Relaxed point defects in Tm3Ag3Sb4 (I-43d)

Each is one defect in a periodic cell, named by the atoms that it adds and removes. Nearby atoms may have rearranged, and its site needn't be the most stable one. Unless it was free, the lattice is the bulk crystal's, which may come from another functional.

One interstitial Tm atom (Ag18Sb24Tm19, charge +2, atomic moments summing to 2.4 μB), relaxed in r2SCAN:
61
Lattice="0 0 -9.8343 0 9.8343 0 14.7515 4.9172 -4.9172" pbc="T T T"
Sb 13.962 9.013 -14.008
Sb 11.362 13.079 -13.183
Ag 13.479 4.84 -12.332
Tm 8.959 5.13 -12.318
Tm 11.534 9.799 -12.198
Sb 7.146 2.687 -12.037
Sb 8.189 8.305 -11.584
Sb 11.55 6.604 -11.489
Tm 4.874 7.464 -11.325
Tm 14.742 7.341 -11.148
Ag 9.813 12.168 -11.124
Sb 4.118 10.61 -10.671
Sb 14.024 10.624 -10.671
Sb 5.424 4.408 -10.349
Ag 7.394 6.222 -9.931
Ag 2.474 8.554 -9.914
Tm 12.292 13.477 -9.869
Tm 2.43 3.477 -9.84
Ag 12.389 8.6 -9.716
Tm 7.42 10.665 -9.647
Sb 9.072 4.204 -9.131
Sb 0.813 0.75 -9.031
Sb 10.625 10.614 -9.041
Tm 0.016 7.357 -8.674
Tm 9.837 7.431 -8.652
Ag 5.039 2.364 -8.573
Sb 3.316 6.434 -8.4
Sb 13.241 6.505 -8.279
Sb 6.542 8.122 -8.157
Ag 1.264 4.89 -7.471
Ag 11.121 5.075 -7.498
Tm 3.631 9.779 -7.45
Tm 13.634 9.835 -7.355
Tm 6.382 4.897 -7.303
Ag 8.61 9.72 -7.149
Sb 3.244 3.196 -6.644
Tm 9.955 12.438 -6.606
Sb 13.128 13.169 -6.611
Sb 6.643 11.448 -6.438
Ag 4.726 7.247 -6.257
Sb 0.803 8.907 -5.85
Sb 10.822 8.998 -5.831
Sb 9.131 5.767 -5.733
Ag 2.343 1.149 -5.014
Tm 7.188 8.129 -4.959
Ag 12.279 11.125 -4.991
Tm 2.401 6.053 -4.948
Tm 12.323 6.115 -4.947
Ag 7.595 3.647 -4.842
Sb 5.658 5.626 -4.204
Sb 4.034 8.963 -4.192
Tm 4.734 2.45 -4.069
Tm 8.862 10.786 -3.976
Ag 0.013 7.384 -3.728
Ag 9.95 7.593 -3.716
Sb 1.606 3.227 -3.33
Ag 6.149 9.923 -2.659
Ag 3.66 4.827 -2.523
Tm 1.221 9.778 -2.509
Sb 1.625 6.494 -1.705
Ag 0.017 2.383 -1.253

One interstitial Ag atom (Ag19Sb24Tm18, charge +1), relaxed in r2SCAN:
61
Lattice="0 0 -9.8343 0 9.8343 0 14.7515 4.9172 -4.9172" pbc="T T T"
Sb 13.897 9.02 -13.906
Tm 14.72 12.275 -13.561
Sb 11.41 13.113 -13.16
Ag 13.495 4.855 -12.252
Tm 8.611 4.998 -12.35
Tm 11.265 9.844 -12.113
Sb 11.476 6.567 -11.47
Sb 8.217 8.232 -11.512
Tm 4.855 7.38 -11.063
Ag 9.846 12.34 -11.053
Sb 5.732 4.066 -10.671
Sb 4.039 10.685 -10.679
Sb 13.962 10.692 -10.66
Ag 7.309 6.173 -9.894
Tm 2.465 3.674 -9.82
Ag 2.43 8.62 -9.843
Tm 7.373 11.011 -9.782
Tm 12.293 13.507 -9.819
Ag 12.386 8.606 -9.748
Sb 0.8 0.828 -8.966
Sb 8.97 4.159 -9.048
Sb 10.649 10.689 -9.013
Tm 9.802 7.381 -8.805
Ag 4.939 2.433 -8.592
Sb 3.267 6.534 -8.265
Sb 13.23 6.504 -8.244
Sb 6.507 8.215 -8.229
Ag 11.067 5.052 -7.46
Ag 1.231 4.922 -7.4
Tm 6.1 4.935 -7.414
Tm 3.63 9.835 -7.403
Tm 13.669 9.874 -7.383
Ag 8.647 9.74 -7.306
Sb 13.077 13.139 -6.565
Sb 3.3 3.306 -6.538
Sb 6.561 11.399 -6.528
Tm 9.803 12.486 -6.415
Tm 0.019 2.439 -6.186
Ag 4.824 7.359 -6.187
Sb 10.995 8.697 -6.083
Sb 8.986 5.789 -5.765
Sb 0.857 8.994 -5.78
Ag 7.359 3.714 -4.999
Ag 12.215 11.043 -4.979
Ag 2.456 1.241 -4.926
Tm 12.354 6.017 -4.909
Tm 2.433 6.135 -4.918
Tm 7.195 8.402 -4.903
Ag 9.485 10.222 -4.57
Sb 5.695 5.739 -4.108
Sb 4.033 8.995 -4.083
Tm 4.868 2.49 -3.707
Ag 0.03 7.435 -3.69
Ag 9.925 7.47 -3.747
Sb 1.603 3.3 -3.29
Sb 7.945 11.71 -3.066
Tm 1.219 9.859 -2.466
Ag 3.665 4.911 -2.442
Ag 6.092 9.803 -2.45
Sb 1.608 6.541 -1.619
Ag 0.011 2.461 -1.197

Sb in place of one Ag atom (Ag17Sb25Tm18, charge +4), relaxed in r2SCAN:
60
Lattice="0 0 -9.8343 0 9.8343 0 14.7515 4.9172 -4.9172" pbc="T T T"
Sb 13.872 8.99 -13.913
Sb 11.432 13.122 -13.111
Tm 8.568 4.902 -12.311
Ag 13.527 4.896 -12.293
Tm 11.049 9.847 -12.302
Sb 11.469 6.537 -11.483
Sb 8.233 8.226 -11.453
Tm 4.895 7.37 -11.187
Ag 9.846 12.304 -11.03
Sb 5.752 4.106 -10.665
Sb 4.075 10.701 -10.705
Sb 13.875 10.751 -10.698
Tm 7.305 11.191 -9.99
Tm 2.44 3.685 -9.864
Ag 2.488 8.622 -9.894
Ag 12.388 8.589 -9.887
Ag 7.365 6.178 -9.836
Tm 12.328 13.638 -9.838
Sb 0.831 0.832 -9.011
Sb 8.953 4.076 -8.981
Sb 10.863 10.693 -9.044
Tm 9.933 7.251 -8.799
Ag 4.876 2.465 -8.638
Tm 0.05 7.438 -8.628
Sb 3.327 6.555 -8.268
Sb 13.16 6.534 -8.241
Sb 6.282 8.151 -8.244
Ag 1.238 4.943 -7.368
Tm 6.138 4.923 -7.382
Ag 11.062 4.95 -7.402
Tm 3.522 9.84 -7.389
Tm 13.625 9.839 -7.407
Sb 8.621 9.764 -7.322
Sb 13.134 13.156 -6.553
Sb 3.338 3.287 -6.498
Sb 6.318 11.462 -6.515
Tm 0.029 2.409 -6.181
Ag 4.839 7.356 -6.104
Ag 14.731 7.373 -6.136
Tm 9.936 12.436 -6.046
Sb 8.967 5.774 -5.793
Sb 0.844 9.013 -5.759
Sb 10.962 8.938 -5.672
Ag 7.38 3.644 -4.958
Ag 2.467 1.24 -4.881
Tm 12.328 6.008 -4.915
Tm 2.435 6.147 -4.859
Ag 12.378 11.123 -4.903
Tm 7.276 8.403 -4.765
Sb 5.736 5.697 -4.087
Sb 4.039 8.987 -4.062
Ag 0.018 7.403 -3.694
Ag 9.863 7.357 -3.712
Tm 4.882 2.483 -3.584
Sb 1.592 3.305 -3.293
Sb 8.255 11.439 -3.323
Tm 1.198 9.847 -2.467
Ag 6.146 9.848 -2.489
Ag 3.666 4.903 -2.442
Sb 1.611 6.534 -1.618

Sb in place of one Ag atom (Ag17Sb25Tm18, charge +2), relaxed in r2SCAN:
60
Lattice="0 0 -9.8343 0 9.8343 0 14.7515 4.9172 -4.9172" pbc="T T T"
Sb 13.883 9.005 -13.931
Sb 11.449 13.115 -13.115
Tm 8.552 4.891 -12.294
Ag 13.531 4.892 -12.282
Tm 11.11 9.821 -12.334
Sb 11.444 6.495 -11.468
Sb 8.226 8.207 -11.438
Tm 4.906 7.351 -11.151
Ag 9.815 12.28 -11.057
Sb 5.783 4.085 -10.662
Sb 4.072 10.699 -10.713
Sb 13.888 10.719 -10.696
Ag 12.43 8.536 -9.934
Ag 2.48 8.624 -9.901
Tm 7.322 11.092 -9.907
Tm 12.308 13.535 -9.853
Tm 2.434 3.689 -9.847
Ag 7.387 6.167 -9.789
Sb 10.886 10.622 -9.148
Sb 0.82 0.828 -9.017
Sb 8.955 4.048 -8.982
Tm 9.89 7.435 -8.718
Ag 4.882 2.452 -8.63
Tm 0.035 7.416 -8.649
Sb 13.195 6.523 -8.258
Sb 3.365 6.575 -8.286
Sb 6.36 8.203 -8.24
Ag 11.057 5.017 -7.471
Tm 6.091 4.906 -7.375
Ag 1.239 4.987 -7.389
Tm 3.521 9.838 -7.368
Tm 13.577 9.839 -7.444
Sb 8.649 10.093 -7.126
Sb 13.129 13.172 -6.583
Sb 3.273 3.319 -6.532
Sb 6.12 11.416 -6.375
Tm 0.08 2.432 -6.21
Ag 4.85 7.375 -6.113
Ag 14.739 7.383 -6.144
Tm 9.976 12.521 -6.048
Sb 8.955 5.779 -5.797
Sb 0.855 8.993 -5.775
Sb 10.953 8.87 -5.709
Ag 7.367 3.635 -4.962
Ag 12.352 11.105 -4.956
Ag 2.464 1.239 -4.878
Tm 12.318 6.022 -4.926
Tm 2.453 6.093 -4.87
Tm 7.299 8.425 -4.804
Sb 5.737 5.711 -4.083
Sb 4.025 8.963 -4.034
Ag 9.852 7.347 -3.7
Ag 0.041 7.392 -3.704
Tm 4.887 2.469 -3.598
Sb 1.597 3.31 -3.287
Sb 8.259 11.421 -3.337
Ag 6.155 9.836 -2.489
Tm 1.198 9.85 -2.47
Ag 3.678 4.899 -2.417
Sb 1.604 6.522 -1.617

Sb in place of one Ag atom (Ag17Sb25Tm18, charge +1, atomic moments summing to 0.6 μB), relaxed in r2SCAN:
60
Lattice="0 0 -9.8343 0 9.8343 0 14.7515 4.9172 -4.9172" pbc="T T T"
Sb 13.894 8.969 -13.897
Sb 11.472 13.107 -13.036
Tm 8.572 4.876 -12.321
Ag 13.533 4.913 -12.276
Tm 11.1 9.814 -12.322
Sb 11.415 6.483 -11.456
Sb 8.201 8.191 -11.467
Tm 4.895 7.339 -11.104
Ag 9.75 12.252 -11.028
Sb 5.755 4.028 -10.711
Sb 4.061 10.658 -10.743
Sb 13.872 10.683 -10.666
Ag 7.383 6.084 -9.881
Ag 12.355 8.508 -9.896
Ag 2.462 8.593 -9.891
Tm 2.442 3.717 -9.841
Tm 7.306 10.925 -9.837
Tm 12.284 13.541 -9.845
Sb 10.956 10.677 -9.134
Sb 0.839 0.821 -8.996
Sb 8.936 4.021 -8.954
Ag 4.868 2.42 -8.667
Tm 0.057 7.396 -8.581
Tm 9.647 7.617 -8.62
Sb 3.275 6.52 -8.253
Sb 6.421 8.137 -8.327
Sb 13.219 6.54 -8.24
Ag 11.029 5.115 -7.524
Ag 1.209 4.925 -7.355
Tm 6.043 4.902 -7.445
Tm 3.573 9.799 -7.397
Tm 13.593 9.824 -7.42
Sb 8.819 10.323 -7.084
Sb 13.128 13.207 -6.563
Sb 3.286 3.298 -6.549
Sb 6.18 11.393 -6.449
Tm 0.049 2.422 -6.156
Ag 4.877 7.365 -6.177
Tm 10.064 12.671 -5.903
Sb 8.946 5.812 -5.798
Sb 0.851 8.987 -5.769
Sb 10.987 8.913 -5.664
Ag 7.339 3.651 -4.989
Ag 2.479 1.219 -4.906
Tm 2.463 6.119 -4.905
Tm 12.333 6.053 -4.934
Tm 7.315 8.484 -4.921
Ag 12.408 11.122 -4.91
Sb 5.738 5.737 -4.108
Sb 4.042 8.95 -4.077
Ag 0.024 7.39 -3.697
Ag 9.846 7.363 -3.703
Tm 4.894 2.458 -3.641
Sb 8.247 11.42 -3.351
Sb 1.608 3.29 -3.304
Ag 3.676 4.899 -2.458
Tm 1.205 9.84 -2.473
Ag 6.151 9.813 -2.521
Sb 1.601 6.505 -1.628
Ag 0.03 2.459 -1.212

Tm in place of one Sb atom (Ag18Sb23Tm19, charge +2, atomic moments summing to 1.4 μB), relaxed in r2SCAN:
60
Lattice="0 0 -9.8343 0 9.8343 0 14.7515 4.9172 -4.9172" pbc="T T T"
Sb 13.929 8.894 -13.928
Tm 14.715 12.315 -13.445
Sb 11.486 13.144 -13.1
Tm 8.608 4.915 -12.323
Ag 13.532 5.066 -12.329
Tm 10.985 9.842 -12.277
Sb 11.397 6.539 -11.386
Sb 8.182 8.24 -11.447
Tm 4.931 7.356 -11.137
Ag 9.802 12.305 -11.076
Sb 5.716 4.057 -10.726
Tm 14.564 7.431 -10.695
Sb 13.869 10.635 -10.663
Sb 3.939 10.659 -10.693
Tm 2.522 4.094 -10.005
Ag 7.357 6.124 -9.892
Ag 12.15 8.65 -9.756
Tm 7.361 11.047 -9.835
Tm 12.266 13.494 -9.83
Ag 2.42 8.631 -9.697
Sb 8.965 4.084 -9.01
Sb 10.612 10.737 -8.959
Ag 4.826 2.426 -8.691
Tm 1.235 1.258 -8.603
Tm 9.767 7.35 -8.558
Ag 14.726 12.293 -8.635
Sb 3.289 6.505 -8.188
Sb 6.571 8.15 -8.218
Sb 13.106 6.576 -8.117
Tm 6.185 4.823 -7.452
Ag 1.159 4.86 -7.393
Ag 11.064 4.878 -7.403
Tm 13.521 9.848 -7.359
Tm 4.047 9.645 -7.301
Ag 8.585 9.825 -7.341
Sb 3.155 3.161 -6.673
Sb 6.524 11.471 -6.596
Sb 13.158 13.13 -6.512
Ag 4.997 7.208 -6.141
Tm 9.88 12.265 -6.123
Sb 0.805 9.006 -5.855
Sb 9.023 5.753 -5.761
Sb 10.661 9.005 -5.732
Ag 2.445 1.158 -4.988
Ag 7.429 3.658 -4.959
Tm 2.41 6.141 -4.988
Tm 12.273 6.171 -4.953
Tm 7.385 8.592 -4.885
Ag 12.335 11.041 -4.879
Sb 5.831 5.707 -4.091
Sb 4.087 8.946 -4.139
Tm 4.917 2.436 -3.787
Ag 9.851 7.375 -3.667
Sb 1.652 3.276 -3.33
Sb 8.182 11.44 -3.307
Ag 3.715 4.935 -2.623
Tm 1.256 9.791 -2.474
Ag 6.086 9.849 -2.454
Sb 1.671 6.63 -1.674
Ag 0.138 2.415 -1.202

Tm in place of one Sb atom (Ag18Sb23Tm19, charge +4), relaxed in r2SCAN:
60
Lattice="0 0 -9.8343 0 9.8343 0 14.7515 4.9172 -4.9172" pbc="T T T"
Sb 13.953 8.852 -13.908
Tm 14.673 12.245 -13.451
Sb 11.515 13.125 -13.126
Tm 8.598 4.907 -12.313
Ag 13.552 5.046 -12.35
Tm 10.958 9.837 -12.287
Sb 11.436 6.546 -11.451
Sb 8.17 8.239 -11.434
Tm 4.952 7.335 -11.128
Ag 9.818 12.299 -11.092
Sb 5.709 4.066 -10.715
Tm 14.586 7.461 -10.66
Sb 13.874 10.622 -10.669
Sb 3.865 10.73 -10.65
Tm 2.564 4.141 -9.973
Ag 7.363 6.119 -9.884
Ag 12.144 8.633 -9.777
Tm 7.381 11.058 -9.818
Tm 12.247 13.483 -9.818
Ag 2.4 8.648 -9.716
Sb 8.976 4.083 -9.038
Sb 10.61 10.713 -8.97
Ag 4.852 2.448 -8.664
Ag 14.734 12.304 -8.684
Tm 1.282 1.327 -8.558
Tm 9.753 7.353 -8.551
Sb 3.239 6.551 -8.175
Sb 6.559 8.145 -8.221
Sb 13.094 6.538 -8.127
Ag 1.171 4.847 -7.383
Tm 6.212 4.833 -7.424
Ag 11.043 4.857 -7.411
Tm 13.534 9.858 -7.392
Tm 4.085 9.676 -7.271
Ag 8.578 9.808 -7.34
Sb 3.201 3.22 -6.642
Sb 6.548 11.485 -6.591
Sb 13.147 13.098 -6.54
Ag 4.977 7.218 -6.139
Tm 9.887 12.245 -6.13
Sb 0.861 9.035 -5.916
Sb 9.008 5.745 -5.754
Sb 10.645 8.991 -5.729
Ag 2.47 1.188 -5.012
Tm 2.427 6.123 -4.982
Tm 12.203 6.142 -4.987
Ag 7.443 3.654 -4.943
Tm 7.358 8.616 -4.859
Ag 12.336 10.993 -4.898
Sb 5.816 5.704 -4.099
Sb 4.087 8.967 -4.129
Tm 4.94 2.456 -3.787
Ag 9.814 7.373 -3.664
Sb 1.672 3.233 -3.295
Sb 8.155 11.438 -3.283
Ag 3.707 4.929 -2.616
Tm 1.267 9.773 -2.546
Ag 6.044 9.861 -2.397
Sb 1.653 6.645 -1.683
Ag 0.099 2.388 -1.205

Tm in place of one Sb atom (Ag18Sb23Tm19, charge +6), relaxed in r2SCAN:
60
Lattice="0 0 -9.8343 0 9.8343 0 14.7515 4.9172 -4.9172" pbc="T T T"
Sb 13.939 8.738 -13.875
Tm 14.667 12.18 -13.43
Sb 11.506 13.092 -13.131
Tm 8.572 4.895 -12.308
Ag 13.506 5.036 -12.343
Tm 10.903 9.84 -12.26
Sb 11.417 6.523 -11.434
Sb 8.105 8.246 -11.435
Tm 4.979 7.247 -11.111
Ag 9.811 12.311 -11.086
Sb 5.74 4.057 -10.75
Sb 13.87 10.61 -10.696
Tm 14.558 7.479 -10.648
Sb 3.686 10.817 -10.603
Tm 2.594 4.129 -10.008
Ag 7.399 6.102 -9.871
Ag 12.118 8.632 -9.765
Tm 7.423 11.013 -9.815
Tm 12.197 13.5 -9.811
Ag 2.414 8.604 -9.749
Sb 8.991 4.072 -9.001
Sb 10.604 10.721 -8.955
Ag 4.918 2.464 -8.684
Ag 14.725 12.338 -8.744
Tm 1.295 1.377 -8.502
Tm 9.764 7.336 -8.498
Sb 3.244 6.526 -8.203
Sb 6.581 8.13 -8.222
Sb 13.095 6.518 -8.134
Ag 1.173 4.799 -7.408
Tm 6.225 4.847 -7.415
Ag 11.059 4.843 -7.364
Tm 13.569 9.863 -7.43
Tm 4.12 9.683 -7.332
Ag 8.585 9.787 -7.315
Sb 3.25 3.245 -6.672
Sb 6.568 11.484 -6.591
Sb 13.19 13.094 -6.521
Ag 4.962 7.227 -6.158
Sb 0.905 9.053 -6.068
Tm 9.862 12.229 -6.133
Sb 9.002 5.745 -5.731
Sb 10.637 8.96 -5.7
Ag 2.468 1.211 -5.109
Tm 2.432 6.086 -5.012
Tm 12.139 6.16 -4.982
Ag 7.438 3.64 -4.931
Ag 12.348 10.955 -4.917
Tm 7.33 8.628 -4.839
Sb 4.045 8.977 -4.181
Sb 5.816 5.709 -4.127
Tm 4.907 2.472 -3.838
Ag 9.774 7.371 -3.626
Sb 1.673 3.236 -3.336
Sb 8.113 11.432 -3.242
Tm 1.337 9.783 -2.656
Ag 3.709 4.936 -2.643
Ag 5.935 9.863 -2.382
Sb 1.644 6.645 -1.737
Ag 0.1 2.395 -1.247

Tm in place of one Sb atom (Ag18Sb23Tm19, charge -2), relaxed in r2SCAN:
60
Lattice="0 0 -9.8343 0 9.8343 0 14.7515 4.9172 -4.9172" pbc="T T T"
Sb 13.893 8.899 -13.934
Tm 14.748 12.429 -13.448
Sb 11.458 13.135 -13.076
Tm 8.632 4.907 -12.352
Ag 13.509 5.077 -12.337
Tm 11.02 9.832 -12.301
Sb 8.223 8.223 -11.474
Sb 11.371 6.53 -11.351
Tm 4.894 7.35 -11.138
Ag 9.781 12.278 -11.073
Tm 14.547 7.431 -10.775
Sb 3.953 10.621 -10.75
Sb 5.715 4.006 -10.729
Sb 13.868 10.697 -10.677
Tm 2.481 4.013 -10.028
Ag 7.347 6.111 -9.928
Ag 12.16 8.681 -9.763
Tm 7.322 11.046 -9.847
Tm 12.289 13.516 -9.85
Ag 2.411 8.611 -9.702
Sb 8.939 4.07 -9.009
Sb 10.602 10.746 -8.956
Ag 4.755 2.368 -8.69
Tm 1.218 1.199 -8.625
Tm 9.777 7.342 -8.618
Ag 14.714 12.325 -8.589
Sb 3.333 6.467 -8.208
Sb 6.555 8.137 -8.235
Sb 13.095 6.611 -8.145
Tm 6.11 4.813 -7.489
Ag 1.153 4.862 -7.428
Ag 11.062 4.896 -7.412
Ag 8.576 9.814 -7.355
Tm 13.569 9.827 -7.369
Tm 3.935 9.611 -7.3
Sb 3.195 3.214 -6.61
Sb 6.493 11.438 -6.607
Sb 13.156 13.171 -6.489
Ag 5.02 7.207 -6.136
Tm 9.88 12.27 -6.119
Sb 9.004 5.746 -5.784
Sb 0.772 8.977 -5.842
Sb 10.682 9.009 -5.762
Ag 2.396 1.159 -4.992
Ag 7.397 3.642 -4.984
Tm 2.389 6.164 -5.007
Tm 12.4 6.153 -4.947
Tm 7.397 8.563 -4.9
Ag 12.349 11.068 -4.896
Sb 5.848 5.707 -4.075
Sb 4.059 8.929 -4.132
Tm 4.881 2.392 -3.759
Ag 9.896 7.35 -3.705
Sb 1.596 3.319 -3.346
Sb 8.196 11.423 -3.342
Ag 3.718 4.915 -2.633
Ag 6.117 9.814 -2.48
Tm 1.258 9.806 -2.345
Sb 1.701 6.606 -1.678
Ag 0.122 2.369 -1.186

Tm in place of one Sb atom (Ag18Sb23Tm19, charge +3, atomic moments summing to 0.7 μB), relaxed in r2SCAN:
60
Lattice="0 0 -9.8343 0 9.8343 0 14.7515 4.9172 -4.9172" pbc="T T T"
Sb 13.952 8.874 -13.923
Tm 14.706 12.274 -13.426
Sb 11.505 13.135 -13.104
Tm 8.597 4.915 -12.32
Ag 13.541 5.051 -12.338
Tm 10.969 9.857 -12.281
Sb 11.421 6.54 -11.424
Sb 8.178 8.243 -11.435
Tm 4.938 7.346 -11.154
Ag 9.804 12.308 -11.077
Sb 5.711 4.063 -10.724
Tm 14.57 7.43 -10.68
Sb 13.87 10.624 -10.66
Sb 3.92 10.67 -10.679
Tm 2.525 4.11 -9.999
Ag 7.352 6.126 -9.892
Ag 12.144 8.637 -9.774
Tm 7.358 11.05 -9.831
Tm 12.257 13.482 -9.809
Ag 2.41 8.641 -9.703
Sb 8.969 4.094 -9.025
Sb 10.611 10.722 -8.964
Ag 4.827 2.435 -8.69
Tm 1.251 1.292 -8.574
Ag 14.725 12.287 -8.645
Tm 9.753 7.353 -8.544
Sb 3.253 6.525 -8.182
Sb 6.571 8.148 -8.218
Sb 13.097 6.563 -8.116
Ag 1.167 4.842 -7.375
Tm 6.205 4.826 -7.445
Ag 11.052 4.869 -7.402
Tm 13.518 9.847 -7.374
Tm 4.064 9.663 -7.3
Ag 8.581 9.825 -7.34
Sb 3.185 3.186 -6.658
Sb 6.533 11.485 -6.606
Sb 13.158 13.122 -6.515
Ag 4.985 7.209 -6.152
Tm 9.887 12.26 -6.117
Sb 0.82 9.014 -5.864
Sb 9.023 5.752 -5.745
Sb 10.65 9.013 -5.724
Ag 2.453 1.169 -5.004
Ag 7.433 3.658 -4.954
Tm 2.421 6.15 -4.98
Tm 12.238 6.172 -4.978
Tm 7.376 8.594 -4.878
Ag 12.346 11.021 -4.884
Sb 5.819 5.708 -4.101
Sb 4.096 8.957 -4.149
Tm 4.927 2.441 -3.791
Ag 9.839 7.385 -3.658
Sb 1.657 3.251 -3.317
Sb 8.17 11.447 -3.295
Ag 3.711 4.924 -2.625
Tm 1.275 9.777 -2.511
Ag 6.074 9.853 -2.44
Sb 1.677 6.64 -1.68
Ag 0.123 2.401 -1.206

Tm in place of one Sb atom (Ag18Sb23Tm19, charge +1, atomic moments summing to 0.7 μB), relaxed in r2SCAN:
60
Lattice="0 0 -9.8343 0 9.8343 0 14.7515 4.9172 -4.9172" pbc="T T T"
Sb 13.937 8.906 -13.942
Tm 14.741 12.359 -13.436
Sb 11.479 13.145 -13.079
Tm 8.616 4.917 -12.328
Ag 13.524 5.075 -12.333
Tm 10.995 9.857 -12.279
Sb 11.38 6.529 -11.367
Sb 8.19 8.245 -11.449
Tm 4.92 7.352 -11.155
Ag 9.792 12.304 -11.064
Sb 5.719 4.054 -10.73
Tm 14.544 7.403 -10.726
Sb 3.973 10.628 -10.706
Sb 13.864 10.645 -10.659
Tm 2.484 4.069 -10.026
Ag 7.354 6.128 -9.897
Ag 12.151 8.654 -9.765
Tm 7.346 11.045 -9.842
Tm 12.272 13.491 -9.825
Ag 2.425 8.627 -9.688
Sb 8.962 4.089 -8.999
Sb 10.614 10.741 -8.953
Ag 4.81 2.423 -8.698
Tm 1.221 1.23 -8.628
Tm 9.771 7.35 -8.555
Ag 14.72 12.286 -8.604
Sb 3.309 6.484 -8.205
Sb 6.576 8.152 -8.216
Sb 13.104 6.596 -8.118
Tm 6.183 4.821 -7.462
Ag 1.158 4.871 -7.391
Ag 11.075 4.884 -7.394
Tm 13.509 9.841 -7.355
Tm 4.023 9.634 -7.323
Ag 8.585 9.833 -7.34
Sb 3.14 3.147 -6.673
Sb 6.514 11.468 -6.6
Sb 13.17 13.151 -6.484
Ag 4.998 7.203 -6.147
Tm 9.879 12.274 -6.113
Sb 9.034 5.756 -5.756
Sb 0.763 9.004 -5.819
Sb 10.666 9.02 -5.73
Ag 2.43 1.148 -4.975
Ag 7.425 3.659 -4.962
Tm 2.401 6.159 -4.985
Tm 12.322 6.181 -4.945
Tm 7.396 8.578 -4.893
Ag 12.341 11.06 -4.871
Sb 5.833 5.708 -4.089
Sb 4.092 8.941 -4.15
Tm 4.91 2.423 -3.786
Ag 9.872 7.379 -3.668
Sb 1.628 3.292 -3.349
Sb 8.188 11.44 -3.311
Ag 3.713 4.923 -2.63
Ag 6.101 9.841 -2.476
Tm 1.264 9.791 -2.43
Sb 1.696 6.628 -1.673
Ag 0.148 2.412 -1.206

Tm in place of one Sb atom (Ag18Sb23Tm19, charge +5, atomic moments summing to 0.6 μB), relaxed in r2SCAN:
60
Lattice="0 0 -9.8343 0 9.8343 0 14.7515 4.9172 -4.9172" pbc="T T T"
Sb 13.941 8.807 -13.89
Tm 14.674 12.213 -13.428
Sb 11.515 13.116 -13.122
Tm 8.59 4.907 -12.31
Ag 13.539 5.045 -12.344
Tm 10.934 9.844 -12.272
Sb 11.435 6.54 -11.449
Sb 8.146 8.243 -11.429
Tm 4.965 7.298 -11.12
Ag 9.818 12.307 -11.087
Sb 5.723 4.061 -10.728
Sb 13.875 10.617 -10.675
Tm 14.58 7.472 -10.647
Sb 3.8 10.767 -10.626
Tm 2.579 4.139 -9.988
Ag 7.376 6.111 -9.878
Ag 12.134 8.634 -9.772
Tm 7.398 11.05 -9.815
Tm 12.229 13.493 -9.815
Ag 2.411 8.627 -9.722
Sb 8.986 4.082 -9.022
Sb 10.611 10.719 -8.961
Ag 4.877 2.46 -8.665
Ag 14.729 12.32 -8.702
Tm 1.295 1.35 -8.539
Tm 9.755 7.351 -8.531
Sb 3.24 6.539 -8.178
Sb 6.571 8.139 -8.219
Sb 13.092 6.536 -8.128
Ag 1.172 4.819 -7.39
Tm 6.222 4.84 -7.417
Ag 11.05 4.857 -7.39
Tm 13.544 9.856 -7.403
Tm 4.112 9.682 -7.291
Ag 8.582 9.803 -7.329
Sb 3.224 3.233 -6.646
Sb 6.563 11.49 -6.588
Sb 13.163 13.1 -6.531
Ag 4.975 7.222 -6.146
Tm 9.876 12.242 -6.136
Sb 0.883 9.045 -5.977
Sb 9.009 5.751 -5.743
Sb 10.643 8.983 -5.714
Ag 2.477 1.197 -5.049
Tm 2.433 6.112 -4.993
Tm 12.174 6.157 -4.982
Ag 7.444 3.652 -4.934
Ag 12.342 10.984 -4.904
Tm 7.349 8.625 -4.849
Sb 5.82 5.71 -4.107
Sb 4.072 8.969 -4.147
Tm 4.929 2.466 -3.799
Ag 9.797 7.378 -3.645
Sb 1.675 3.231 -3.306
Sb 8.137 11.442 -3.259
Ag 3.709 4.935 -2.626
Tm 1.306 9.784 -2.587
Ag 6.003 9.862 -2.388
Sb 1.651 6.646 -1.703
Ag 0.094 2.39 -1.218

Tm in place of one Sb atom (Ag18Sb23Tm19, charge -1, atomic moments summing to 0.8 μB), relaxed in r2SCAN:
60
Lattice="0 0 -9.8343 0 9.8343 0 14.7515 4.9172 -4.9172" pbc="T T T"
Sb 13.902 8.918 -13.942
Tm 14.738 12.42 -13.449
Sb 11.457 13.145 -13.076
Tm 8.631 4.909 -12.354
Ag 13.512 5.083 -12.328
Tm 11.02 9.833 -12.296
Sb 8.21 8.223 -11.472
Sb 11.368 6.531 -11.352
Tm 4.901 7.349 -11.144
Ag 9.778 12.283 -11.075
Tm 14.548 7.42 -10.762
Sb 5.712 4.018 -10.727
Sb 3.985 10.604 -10.741
Sb 13.864 10.675 -10.669
Tm 2.461 4.023 -10.027
Ag 7.346 6.11 -9.917
Ag 12.157 8.673 -9.76
Tm 7.323 11.044 -9.85
Tm 12.279 13.501 -9.846
Ag 2.411 8.605 -9.709
Sb 8.949 4.073 -9.006
Sb 10.603 10.747 -8.959
Ag 4.763 2.382 -8.692
Tm 1.231 1.192 -8.639
Tm 9.772 7.343 -8.605
Ag 14.722 12.307 -8.592
Sb 3.33 6.472 -8.216
Sb 6.561 8.142 -8.234
Sb 13.099 6.609 -8.142
Tm 6.121 4.807 -7.486
Ag 1.152 4.878 -7.42
Ag 11.069 4.897 -7.406
Ag 8.577 9.819 -7.356
Tm 13.544 9.832 -7.357
Tm 3.945 9.614 -7.313
Sb 3.16 3.182 -6.632
Sb 6.495 11.442 -6.605
Sb 13.156 13.165 -6.494
Ag 5.013 7.201 -6.143
Tm 9.87 12.271 -6.126
Sb 9.013 5.749 -5.783
Sb 0.76 8.991 -5.819
Sb 10.676 9.014 -5.756
Ag 2.411 1.151 -4.97
Ag 7.403 3.645 -4.984
Tm 2.392 6.143 -5.004
Tm 12.394 6.169 -4.941
Tm 7.401 8.563 -4.908
Ag 12.336 11.076 -4.888
Sb 5.843 5.703 -4.081
Sb 4.071 8.926 -4.138
Tm 4.887 2.399 -3.77
Ag 9.892 7.357 -3.701
Sb 1.603 3.316 -3.353
Sb 8.195 11.425 -3.337
Ag 3.716 4.915 -2.633
Ag 6.119 9.814 -2.492
Tm 1.25 9.804 -2.359
Sb 1.7 6.602 -1.68
Ag 0.134 2.389 -1.196
